Relaxed structures: Fm-3m Ag(100) on C2/m In2Si2O7(010)

11 cells of Ag(100) on 3 of In2Si2O7(010), with [013] along [100]; the film is strained by +3.3% and −3.5% in the plane and +0.2% along its normal. The learned potential PET-MAD placed the film on the substrate, for up to three pairs of terminations. DFT then relaxed up to 6 Å on each side of the interface, with the rest of the substrate held and the rest of the film rigid, and the same atoms of each slab alone.

The interface (Ag66In30O105Si30), relaxed in r2SCAN+rVV10:
231
Lattice="-1.4686 6.4791 0 -14.1124 0 0 0 0 46.08" pbc="T T F"
O -13.401 1.803 6.762
O -8.697 1.803 6.762
O -3.993 1.803 6.762
O -11.591 4.679 6.759
O -6.887 4.679 6.759
O -2.183 4.679 6.759
In -10.145 3.241 6.871
In -5.441 3.241 6.871
In -0.737 3.241 6.871
O -11.761 0.001 7.863
O -7.056 0.001 7.863
O -2.352 0.001 7.863
Si -12.556 1.402 8.111
Si -7.852 1.402 8.111
Si -3.148 1.402 8.111
Si -12.435 5.078 8.11
Si -7.731 5.078 8.11
Si -3.026 5.078 8.11
O -11.324 2.439 8.386
O -6.62 2.439 8.386
O -1.916 2.439 8.386
O -13.668 4.042 8.386
O -8.964 4.042 8.386
O -4.26 4.042 8.386
O -13.48 1.422 9.465
O -8.776 1.422 9.465
O -4.072 1.422 9.465
O -11.512 5.057 9.466
O -6.808 5.057 9.466
O -2.104 5.057 9.466
In -10.144 3.241 9.961
In -5.44 3.241 9.961
In -0.736 3.241 9.961
In -9.409 0.001 10.877
In -4.705 0.001 10.877
In -0.001 0.001 10.877
O -10.812 1.713 11.231
O -6.108 1.713 11.231
O -1.404 1.713 11.231
O -14.179 4.766 11.232
O -9.475 4.766 11.232
O -4.771 4.766 11.232
O -12.944 0.712 12.56
O -8.24 0.712 12.56
O -3.536 0.712 12.56
Si -11.749 1.811 12.56
Si -7.045 1.811 12.56
Si -2.341 1.811 12.56
O -12.495 3.24 12.56
O -7.79 3.24 12.56
O -3.086 3.24 12.56
Si -13.24 4.668 12.56
Si -8.536 4.668 12.56
Si -3.831 4.668 12.56
O -12.045 5.768 12.56
O -7.341 5.768 12.56
O -2.637 5.768 12.56
O -10.827 1.716 13.906
O -6.123 1.716 13.906
O -1.419 1.716 13.906
O -14.162 4.764 13.906
O -9.458 4.764 13.906
O -4.754 4.764 13.906
In -9.408 0 14.22
In -4.704 0 14.22
In 0 0 14.22
In -10.143 3.24 15.21
In -5.438 3.24 15.21
In -0.734 3.24 15.21
O -13.428 1.524 15.524
O -8.723 1.524 15.524
O -4.019 1.524 15.524
O -11.562 4.955 15.524
O -6.857 4.955 15.524
O -2.153 4.955 15.524
O -11.76 0 16.87
O -7.056 0 16.87
O -2.352 0 16.87
Si -12.505 1.428 16.87
Si -7.801 1.428 16.87
Si -3.097 1.428 16.87
O -11.311 2.528 16.87
O -6.607 2.528 16.87
O -1.903 2.528 16.87
O -13.678 3.951 16.87
O -8.974 3.951 16.87
O -4.27 3.951 16.87
Si -12.484 5.051 16.87
Si -7.78 5.051 16.87
Si -3.075 5.051 16.87
O -13.428 1.524 18.216
O -8.723 1.524 18.216
O -4.019 1.524 18.216
O -11.562 4.955 18.216
O -6.857 4.955 18.216
O -2.153 4.955 18.216
In -10.143 3.24 18.53
In -5.438 3.24 18.53
In -0.734 3.24 18.53
In -9.408 0 19.52
In -4.704 0 19.52
In 0 0 19.52
O -10.827 1.716 19.834
O -6.123 1.716 19.834
O -1.419 1.716 19.834
O -14.162 4.764 19.834
O -9.458 4.764 19.834
O -4.754 4.764 19.834
O -12.944 0.712 21.18
O -8.24 0.712 21.18
O -3.536 0.712 21.18
Si -11.749 1.811 21.18
Si -7.045 1.811 21.18
Si -2.341 1.811 21.18
O -12.495 3.24 21.18
O -7.79 3.24 21.18
O -3.086 3.24 21.18
Si -13.24 4.668 21.18
Si -8.536 4.668 21.18
Si -3.831 4.668 21.18
O -12.045 5.768 21.18
O -7.341 5.768 21.18
O -2.637 5.768 21.18
O -10.825 1.707 22.519
O -6.118 1.712 22.519
O -1.421 1.706 22.522
O -14.164 4.772 22.519
O -9.456 4.772 22.521
O -4.759 4.766 22.519
In -4.704 0 22.85
In -14.111 0.001 22.855
In -10.879 6.477 22.854
In -14.844 3.24 23.79
In -10.147 3.238 23.79
In -5.438 3.24 23.798
O -13.454 1.52 24.18
O -8.755 1.51 24.186
O -4.079 1.484 24.22
O -11.536 4.96 24.181
O -6.798 4.997 24.224
O -2.126 4.963 24.182
O -11.293 2.506 25.444
O -6.607 2.515 25.436
O -1.907 2.479 25.411
O -13.698 3.974 25.442
O -8.971 3.998 25.408
O -4.274 3.962 25.441
O -11.762 0.001 25.474
O -7.059 0.019 25.537
Si -12.509 1.42 25.516
Si -7.826 1.43 25.531
Si -3.113 1.389 25.535
Si -3.053 5.046 25.529
Si -12.482 5.061 25.516
Si -7.765 5.087 25.538
O -3.819 6.457 25.527
O -13.351 1.576 26.903
O -8.661 1.622 26.915
O -11.643 4.906 26.905
O -2.213 4.859 26.91
O -3.907 1.566 26.959
In -5.441 3.232 27.014
In -0.755 3.182 27.002
In -10.122 3.3 27.001
O -6.977 4.902 26.964
Ag -6.202 6.459 28.732
Ag -8.718 0.538 28.919
Ag -2.237 5.883 28.937
Ag -12.652 1.159 29.021
Ag -2.537 1.787 28.971
Ag -8.396 4.647 28.981
Ag -12.41 5.259 29.017
Ag -6.566 2.303 29.273
Ag -4.384 4.122 29.303
Ag -10.542 2.906 29.523
Ag -14.518 3.517 29.539
Ag -6.696 0.214 31.057
Ag -0.588 1.343 31.141
Ag -4.516 1.952 31.127
Ag -6.438 4.47 31.134
Ag -10.36 5.081 31.135
Ag -4.255 6.218 31.065
Ag -10.691 0.765 31.157
Ag -8.484 2.562 31.246
Ag -14.366 5.662 31.163
Ag -12.525 3.209 31.327
Ag -2.462 3.858 31.259
Ag -8.695 0.548 33.23
Ag -12.706 1.15 33.241
Ag -2.578 1.739 33.205
Ag -6.512 2.308 33.186
Ag -10.505 2.906 33.205
Ag -14.551 3.516 33.206
Ag -4.439 4.118 33.187
Ag -8.374 4.687 33.202
Ag -12.351 5.273 33.239
Ag -2.252 5.876 33.233
Ag -6.21 6.453 33.211
Ag -6.731 0.267 35.262
Ag -10.713 0.856 35.262
Ag -0.583 1.445 35.262
Ag -4.566 2.034 35.262
Ag -8.548 2.623 35.262
Ag -12.53 3.212 35.262
Ag -2.4 3.801 35.262
Ag -6.383 4.39 35.262
Ag -10.365 4.979 35.262
Ag -14.347 5.568 35.262
Ag -4.217 6.157 35.262
Ag -8.729 0.557 37.312
Ag -12.711 1.146 37.312
Ag -2.581 1.735 37.312
Ag -6.563 2.324 37.312
Ag -10.545 2.913 37.312
Ag -14.528 3.502 37.312
Ag -4.398 4.091 37.312
Ag -8.38 4.68 37.312
Ag -12.362 5.269 37.312
Ag -2.232 5.858 37.312
Ag -6.215 6.447 37.312
Ag -6.738 0.264 39.322
Ag -10.721 0.853 39.322
Ag -0.591 1.442 39.322
Ag -4.573 2.031 39.322
Ag -8.555 2.62 39.322
Ag -12.538 3.209 39.322
Ag -2.408 3.798 39.322
Ag -6.39 4.387 39.322
Ag -10.372 4.976 39.322
Ag -14.355 5.565 39.322
Ag -4.225 6.154 39.322

The strained slab of Fm-3m Ag(100) alone (Ag66), relaxed in r2SCAN+rVV10:
66
Lattice="-1.4686 6.4791 0 -14.1124 0 0 0 0 24" pbc="T T F"
Ag -8.726 0.561 6.917
Ag -12.709 1.15 6.917
Ag -2.579 1.739 6.917
Ag -6.561 2.328 6.917
Ag -10.543 2.917 6.917
Ag -14.526 3.506 6.917
Ag -4.396 4.095 6.917
Ag -8.378 4.684 6.917
Ag -12.36 5.273 6.917
Ag -2.23 5.862 6.917
Ag -6.213 6.451 6.917
Ag -6.734 0.266 8.927
Ag -10.716 0.855 8.927
Ag -0.586 1.444 8.927
Ag -4.569 2.033 8.927
Ag -8.551 2.622 8.927
Ag -12.533 3.211 8.927
Ag -2.403 3.8 8.927
Ag -6.386 4.389 8.927
Ag -10.368 4.978 8.927
Ag -14.35 5.567 8.927
Ag -4.22 6.156 8.927
Ag -8.723 0.561 10.977
Ag -12.705 1.15 10.977
Ag -2.575 1.739 10.977
Ag -6.557 2.328 10.977
Ag -10.54 2.917 10.977
Ag -14.522 3.506 10.977
Ag -4.392 4.095 10.977
Ag -8.374 4.684 10.977
Ag -12.357 5.273 10.977
Ag -2.227 5.862 10.977
Ag -6.209 6.451 10.977
Ag -6.729 0.267 13.023
Ag -10.711 0.856 13.023
Ag -0.581 1.445 13.023
Ag -4.564 2.034 13.023
Ag -8.546 2.623 13.023
Ag -12.528 3.212 13.023
Ag -2.398 3.801 13.023
Ag -6.381 4.39 13.023
Ag -10.363 4.979 13.023
Ag -14.345 5.568 13.023
Ag -4.215 6.157 13.023
Ag -8.727 0.557 15.073
Ag -12.709 1.146 15.073
Ag -2.579 1.735 15.073
Ag -6.561 2.324 15.073
Ag -10.544 2.913 15.073
Ag -14.526 3.502 15.073
Ag -4.396 4.091 15.073
Ag -8.378 4.68 15.073
Ag -12.361 5.269 15.073
Ag -2.231 5.858 15.073
Ag -6.213 6.447 15.073
Ag -6.737 0.264 17.083
Ag -10.719 0.853 17.083
Ag -0.589 1.442 17.083
Ag -4.571 2.031 17.083
Ag -8.553 2.62 17.083
Ag -12.536 3.209 17.083
Ag -2.406 3.798 17.083
Ag -6.388 4.387 17.083
Ag -10.37 4.976 17.083
Ag -14.353 5.565 17.083
Ag -4.223 6.154 17.083
